Relaxed surfaces of FeCrO4H2 (R3m)

Miller indices refer to the conventional cell with roughly a = 3.0 Å, c = 27.5 Å. A slab's termination, or an adsorbate's site, needn't be the most stable one. Unless it was free, the lattice is the bulk crystal's, which may come from another functional.

A (0001) slab (8 Cr, 8 Fe, 16 H and 32 O atoms, net moment 1.1 μB), relaxed in r2SCAN+rVV10 with the first 36 atoms held:
64
Lattice="5.1949 0 0 0 6.0065 0 0 0 32.4818" pbc="T T F"
H 1.669 0.014 11.729
H 4.266 1.488 11.729
H 1.669 3.017 11.729
H 4.266 4.491 11.729
O 1.683 0.014 13.244
O 4.281 1.488 13.244
O 1.683 3.017 13.244
O 4.281 4.491 13.244
Cr 2.553 1.514 14.173
Cr 5.15 2.991 14.173
Cr 2.553 4.517 14.173
Cr 5.15 5.994 14.173
O 3.417 0.009 15.22
O 0.82 1.493 15.22
O 3.417 3.012 15.22
O 0.82 4.496 15.22
H 0.822 1.502 16.241
H 3.42 3.002 16.241
H 0.822 4.506 16.241
H 3.42 6.006 16.241
O 0.828 1.523 17.758
O 3.425 2.982 17.758
O 0.828 4.526 17.758
O 3.425 5.985 17.758
Fe 1.677 0.005 18.687
Fe 4.275 1.496 18.687
Fe 1.677 3.009 18.687
Fe 4.275 4.499 18.687
O 5.154 0.007 19.807
O 2.557 1.495 19.807
O 5.154 3.01 19.807
O 2.557 4.498 19.807
H 5.168 0.014 20.83
H 2.571 1.488 20.83
H 5.168 3.017 20.83
H 2.571 4.491 20.83
H 2.511 1.578 7.622
H 5.109 5.93 7.622
O 2.543 1.533 8.581
O 5.14 5.975 8.581
O 5.151 2.97 8.673
O 2.553 4.538 8.673
Fe 3.458 3.085 9.587
Fe 0.86 4.423 9.587
Fe 0.749 1.545 9.663
Fe 3.347 5.963 9.663
O 1.607 0.022 10.702
O 4.204 1.48 10.702
O 1.731 2.985 10.708
O 4.328 4.523 10.708
O 2.554 1.51 22.312
O 0.009 3.005 22.344
O 2.607 4.503 22.344
O 5.151 5.998 22.312
Cr 3.397 0.067 23.298
Cr 0.8 1.434 23.298
Cr 3.489 2.951 23.25
Cr 0.891 4.557 23.25
O 1.715 0.037 24.237
O 4.313 1.465 24.237
O 1.722 2.988 24.315
O 4.319 4.52 24.315
H 1.756 2.929 25.273
H 4.354 4.579 25.273

A (11-20) slab (16 Cr, 16 Fe, 32 H and 64 O atoms), relaxed in r2SCAN+rVV10:
128
Lattice="5.1949 0 0 -1.8039 18.2018 0 0 0 24.8192" pbc="T T F"
O 4.088 0.897 7.108
H 4.322 2.551 7.13
O 2.727 8.138 7.077
O 0.589 9.998 7.108
H 0.822 11.652 7.13
O -0.772 17.239 7.077
O 4.412 3.54 7.204
H 2.549 6.515 7.185
O 0.913 12.641 7.204
H -0.951 15.616 7.185
O 2.462 5.523 7.267
Fe 4.265 9.044 7.276
O -1.038 14.624 7.267
Fe 0.766 18.145 7.276
Cr 0.838 4.522 7.446
Cr 2.533 13.623 7.446
Fe 1.659 9.059 8.348
Fe 3.354 18.16 8.348
O 1.695 1.015 8.707
H 1.738 2.037 8.693
O 1.743 3.491 8.684
Cr 3.428 4.504 8.669
H -0.074 6.944 8.722
O -0.042 7.964 8.676
O 3.39 10.116 8.707
H 3.434 11.138 8.693
O 3.438 12.592 8.684
Cr -0.071 13.605 8.669
H 1.622 16.045 8.722
O 1.653 17.065 8.676
O -0.053 5.48 8.757
O 1.643 14.581 8.757
O 4.328 0.906 10.111
H 4.324 2.414 10.121
O 4.325 3.442 10.139
H 2.591 7.017 10.114
O 2.576 8.023 10.059
O 0.828 10.007 10.111
H 0.825 11.515 10.121
O 0.825 12.543 10.139
H -0.908 16.118 10.114
O -0.923 17.124 10.059
Cr 0.876 4.482 10.219
O 2.585 5.43 10.188
Fe -0.869 9.095 10.223
Cr 2.572 13.583 10.219
O -0.914 14.531 10.188
Fe 0.827 18.196 10.223
Fe 0.006 0.001 11.572
Cr 3.464 4.476 11.649
Fe 1.701 9.102 11.572
Cr -0.035 13.577 11.649
O 1.757 0.918 11.682
H 1.741 2.392 11.668
O 1.735 3.423 11.671
O -0.009 5.411 11.691
H -0.018 6.949 11.699
O -0.026 7.966 11.702
O 3.453 10.019 11.682
H 3.436 11.493 11.668
O 3.431 12.524 11.671
O 1.686 14.512 11.691
H 1.678 16.05 11.699
O 1.669 17.067 11.702
O 4.355 0.918 13.137
O 4.333 3.423 13.148
O 2.588 5.411 13.128
H 2.58 6.949 13.121
O 2.571 7.966 13.117
O 0.855 10.019 13.137
O 0.833 12.524 13.148
O -0.911 14.512 13.128
H -0.92 16.05 13.121
O -0.928 17.067 13.117
Fe 2.603 0.001 13.247
H 4.338 2.392 13.151
Cr 0.867 4.476 13.17
Fe -0.896 9.102 13.247
H 0.839 11.493 13.151
Cr 2.562 13.577 13.17
Cr 3.474 4.482 14.6
O -0.012 5.43 14.632
Fe 1.729 9.095 14.596
Cr -0.026 13.583 14.6
O 1.683 14.531 14.632
Fe -1.771 18.196 14.596
O 1.73 0.906 14.708
H 1.727 2.414 14.698
O 1.727 3.442 14.68
H -0.006 7.017 14.706
O 3.426 10.007 14.708
H 3.422 11.515 14.698
O 3.423 12.543 14.68
H 1.689 16.118 14.706
O -0.021 8.023 14.76
O 1.674 17.124 14.76
O 4.292 1.015 16.112
H 4.336 2.037 16.126
O 4.34 3.491 16.135
O 2.544 5.48 16.062
H 2.524 6.944 16.097
O 2.555 7.964 16.143
O 0.793 10.116 16.112
H 0.836 11.138 16.126
O 0.841 12.592 16.135
O -0.955 14.581 16.062
H -0.976 16.045 16.097
O -0.944 17.065 16.143
Cr 0.831 4.504 16.151
Cr 2.526 13.605 16.151
Fe 4.256 9.059 16.472
Fe 0.757 18.16 16.472
Cr 3.435 4.522 17.373
Cr -0.064 13.623 17.373
Fe 1.668 9.044 17.544
Fe 3.363 18.145 17.544
O 1.815 3.54 17.615
O -0.136 5.523 17.552
H -0.049 6.515 17.634
O 3.51 12.641 17.615
O 1.56 14.624 17.552
H 1.647 15.616 17.634
O 1.491 0.897 17.712
H 1.724 2.551 17.689
O 0.129 8.138 17.742
O 3.186 9.998 17.712
H 3.42 11.652 17.689
O 1.825 17.239 17.742

A (0001) slab (8 Cr, 8 Fe, 16 H and 32 O atoms), relaxed in r2SCAN+rVV10 with the first 32 atoms held:
64
Lattice="5.1949 0 0 0 6.0065 0 0 0 30.9662" pbc="T T F"
O 4.327 1.523 11.653
O 1.73 2.982 11.653
O 4.327 4.526 11.653
O 1.73 5.985 11.653
Fe 5.177 0.005 12.583
Fe 2.579 1.496 12.583
Fe 5.177 3.009 12.583
Fe 2.579 4.499 12.583
O 3.459 0.007 13.703
O 0.861 1.495 13.703
O 3.459 3.01 13.703
O 0.861 4.498 13.703
H 3.473 0.014 14.725
H 0.875 1.488 14.725
H 3.473 3.017 14.725
H 0.875 4.491 14.725
O 3.487 0.014 16.241
O 0.89 1.488 16.241
O 3.487 3.017 16.241
O 0.89 4.491 16.241
Cr 4.357 1.514 17.17
Cr 1.759 2.991 17.17
Cr 4.357 4.517 17.17
Cr 1.759 5.994 17.17
O 0.026 0.009 18.217
O 2.624 1.493 18.217
O 0.026 3.012 18.217
O 2.624 4.496 18.217
H 2.626 1.502 19.237
H 0.029 3.002 19.237
H 2.626 4.506 19.237
H 0.029 6.006 19.237
O 5.185 0.024 7.185
O 2.587 1.478 7.185
O 5.185 3.027 7.185
O 2.587 4.481 7.185
Cr 3.469 0.016 8.01
Cr 0.871 1.485 8.01
Cr 3.469 3.02 8.01
Cr 0.871 4.488 8.01
O 4.329 1.514 9.092
O 1.731 2.99 9.092
O 4.329 4.518 9.092
O 1.731 5.994 9.092
H 4.326 1.511 10.104
H 1.729 2.994 10.104
H 4.326 4.514 10.104
H 1.729 5.997 10.104
O 2.629 1.543 20.781
O 0.032 2.962 20.781
O 2.629 4.546 20.781
O 0.032 5.965 20.781
Fe 3.468 0.015 21.649
Fe 0.871 1.486 21.649
Fe 3.469 3.019 21.649
Fe 0.871 4.489 21.649
O 1.76 0.019 22.891
O 4.358 1.482 22.891
O 1.761 3.023 22.891
O 4.358 4.485 22.891
H 1.803 0.093 23.846
H 4.401 1.409 23.846
H 1.804 3.1 23.845
H 4.401 4.408 23.845

A (10-14) slab (12 Cr, 12 Fe, 24 H and 48 O atoms), relaxed in r2SCAN+rVV10 with the first 32 atoms held:
96
Lattice="6.0065 0 0 3.0032 9.7505 0 0 0 27.3113" pbc="T T F"
O 2.982 1.636 11.995
O 5.985 1.636 11.995
O 3.017 6.548 11.989
O 6.02 6.548 11.989
H 3.002 0.218 12.534
H 6.006 0.218 12.534
Fe 1.496 2.808 12.454
Fe 4.499 2.808 12.454
H 3.017 5.128 12.519
H 6.02 5.128 12.519
Cr 4.517 7.727 12.467
Cr 7.52 7.727 12.467
O 3.01 4.169 12.873
O 6.013 4.169 12.873
O 3.012 9.015 12.898
O 6.015 9.015 12.898
O 1.523 2.568 14.42
O 4.526 2.568 14.42
O 4.491 7.48 14.413
O 7.494 7.48 14.413
Fe 3.009 3.74 14.879
Fe 6.012 3.74 14.879
H 4.491 6.061 14.944
H 7.494 6.061 14.944
Cr 2.991 8.66 14.892
Cr 5.994 8.66 14.892
H 1.502 1.15 14.959
H 4.506 1.15 14.959
O 1.493 0.196 15.323
O 4.496 0.196 15.323
O 4.498 5.101 15.298
O 7.501 5.101 15.298
O 2.994 9.507 7.137
O 5.997 9.507 7.137
O 3.03 4.698 7.234
O 6.033 4.698 7.234
H 3.027 3.724 7.421
H 6.03 3.724 7.421
H 3 8.537 7.391
H 6.004 8.537 7.391
Fe 1.504 0.875 7.721
Fe 4.507 0.874 7.721
Cr 4.531 5.821 7.781
Cr 7.535 5.821 7.781
O 3.01 2.147 7.974
O 6.013 2.147 7.974
O 3.03 7.069 8.07
O 6.033 7.069 8.07
O 1.506 0.677 9.657
O 4.509 0.677 9.657
O 4.49 5.611 9.657
O 7.493 5.611 9.657
Fe 3.003 1.918 9.951
Fe 6.006 1.918 9.951
Cr 2.988 6.825 10.025
Cr 5.991 6.825 10.025
H 1.49 4.208 10.13
H 4.493 4.208 10.13
H 4.498 9.061 10.153
H 7.501 9.061 10.153
O 1.498 3.236 10.454
O 4.501 3.236 10.454
O 4.494 8.091 10.499
O 7.497 8.091 10.499
O 2.987 3.537 16.895
O 5.99 3.537 16.895
O 3.018 8.424 16.868
O 6.021 8.424 16.868
H 2.996 2.579 17.244
H 5.999 2.579 17.244
H 6.016 7.45 17.221
H 3.012 7.45 17.221
Cr 4.519 9.687 17.347
Cr 7.523 9.687 17.347
Fe 1.499 4.864 17.374
Fe 4.502 4.864 17.374
O 3.018 1.153 17.698
O 6.021 1.153 17.698
O 2.996 6.097 17.683
O 5.999 6.097 17.683
O 4.479 9.447 19.277
O 7.482 9.447 19.277
O 1.492 4.607 19.354
O 4.495 4.607 19.354
Cr 2.977 0.949 19.578
Cr 5.98 0.949 19.578
Fe 2.998 5.872 19.619
Fe 6.002 5.872 19.619
H 1.478 3.044 19.925
H 4.481 3.044 19.925
H 4.505 7.957 19.973
H 7.508 7.957 19.973
O 1.476 2.071 20.123
O 4.479 2.071 20.123
O 4.51 6.989 20.219
O 7.513 6.989 20.219

A (10-17) slab (20 Cr, 20 Fe, 40 H and 80 O atoms), relaxed in r2SCAN+rVV10 with the first 64 atoms held:
160
Lattice="6.0065 0 0 0 21.9087 0 0 0 24.5792" pbc="T T F"
H 1.502 3.28 10.4
H 4.506 3.28 10.4
H 3.002 14.235 10.4
H 6.006 14.235 10.4
O 0.014 10.779 10.624
O 3.017 10.779 10.624
O 1.488 21.733 10.624
O 4.491 21.733 10.624
Cr 2.991 1.08 10.83
Cr 5.994 1.08 10.83
Cr 1.514 12.034 10.83
Cr 4.517 12.034 10.83
O 1.493 2.431 10.965
O 4.496 2.431 10.965
O 0.009 13.385 10.965
O 3.012 13.385 10.965
H 0.014 9.511 11.456
H 3.017 9.511 11.456
H 1.488 20.466 11.456
H 4.491 20.466 11.456
O 2.982 5.989 11.718
O 5.985 5.989 11.718
O 1.523 16.944 11.718
O 4.526 16.944 11.718
Fe 1.496 7.234 11.906
Fe 4.499 7.234 11.906
Fe 0.005 18.188 11.906
Fe 3.009 18.188 11.906
O 0.007 8.654 12.014
O 3.01 8.654 12.014
O 1.495 19.608 12.014
O 4.498 19.608 12.014
H 3.002 4.726 12.558
H 6.006 4.726 12.558
H 1.502 15.68 12.558
H 4.506 15.68 12.558
O 0.014 1.27 12.782
O 3.017 1.27 12.782
O 1.488 12.224 12.782
O 4.491 12.224 12.782
Cr 1.514 2.526 12.988
Cr 4.517 2.526 12.988
Cr 2.991 13.48 12.988
Cr 5.994 13.48 12.988
O 0.009 3.876 13.123
O 3.012 3.876 13.123
O 1.493 14.831 13.123
O 4.496 14.831 13.123
H 0.014 0.003 13.614
H 3.017 0.003 13.614
H 1.488 10.957 13.614
H 4.491 10.957 13.614
O 1.523 7.435 13.876
O 4.526 7.435 13.876
O 2.982 18.389 13.876
O 5.985 18.389 13.876
Fe 0.005 8.68 14.064
Fe 3.009 8.68 14.064
Fe 1.496 19.634 14.064
Fe 4.499 19.634 14.064
O 1.495 10.1 14.172
O 4.498 10.1 14.172
O 0.007 21.054 14.172
O 3.01 21.054 14.172
H 0.062 6.463 7.027
H 3.068 6.463 7.027
H 1.437 17.417 7.027
H 4.443 17.417 7.027
O 2.99 3.041 7.417
O 5.994 3.041 7.417
O 1.514 13.996 7.417
O 4.518 13.996 7.417
O 0.026 5.608 7.468
O 3.03 5.608 7.468
O 1.475 16.563 7.468
O 4.479 16.563 7.468
Fe 1.491 4.179 7.729
Fe 4.494 4.179 7.729
Fe 0.01 15.133 7.729
Fe 3.014 15.134 7.729
H 2.999 2.149 7.983
H 6.003 2.149 7.983
H 1.505 13.103 7.983
H 4.508 13.103 7.983
O 1.482 9.413 8.429
O 4.485 9.413 8.43
O 0.02 20.368 8.43
O 3.023 20.368 8.429
O 0.018 0.97 8.805
O 3.021 0.97 8.805
Cr 2.984 10.636 8.759
Cr 5.987 10.636 8.759
O 1.484 11.924 8.805
O 4.487 11.924 8.805
Cr 1.521 21.59 8.759
Cr 4.525 21.59 8.759
H 1.481 8.538 8.904
H 4.485 8.538 8.905
H 0.02 19.492 8.905
H 3.023 19.492 8.904
O 1.549 4.538 9.54
O 4.552 4.538 9.54
O 2.956 15.493 9.54
O 5.959 15.493 9.54
Fe 2.975 5.936 9.763
Fe 5.978 5.936 9.763
O 1.481 7.151 9.807
O 4.484 7.151 9.807
Fe 1.53 16.89 9.763
Fe 4.533 16.89 9.763
O 0.021 18.105 9.807
O 3.024 18.105 9.807
H 1.504 6.172 14.695
H 4.507 6.172 14.695
H 3.001 17.126 14.695
H 6.004 17.126 14.695
O 1.486 2.679 14.932
O 4.489 2.679 14.932
O 0.016 13.634 14.932
O 3.019 13.634 14.932
Cr 2.987 3.919 15.148
Cr 5.99 3.919 15.148
Cr 1.518 14.873 15.148
Cr 4.521 14.873 15.148
O 1.493 5.304 15.234
O 4.496 5.304 15.234
O 0.009 16.258 15.234
O 3.012 16.258 15.234
O 2.989 8.951 16.048
O 5.992 8.951 16.048
O 1.516 19.905 16.048
O 4.519 19.905 16.048
H 1.504 1.406 16.059
H 4.507 1.406 16.058
Fe 1.505 10.238 16.131
Fe 4.509 10.238 16.131
H 3.001 12.361 16.059
H 6.004 12.361 16.058
Fe 2.999 21.192 16.131
Fe 6.003 21.192 16.131
O 1.504 0.494 16.46
O 4.508 0.494 16.46
O 3 11.448 16.46
O 6.004 11.448 16.46
O 0.027 4.157 17.055
O 3.031 4.157 17.055
H 0.018 7.516 17.078
H 3.021 7.516 17.078
O 1.474 15.112 17.055
O 4.477 15.112 17.055
H 1.484 18.47 17.078
H 4.487 18.47 17.078
Cr 1.525 5.394 17.159
Cr 4.528 5.394 17.159
Cr 2.98 16.348 17.159
Cr 5.983 16.348 17.159
O 0.024 6.624 17.491
O 3.027 6.624 17.491
O 1.478 17.578 17.491
O 4.481 17.578 17.491
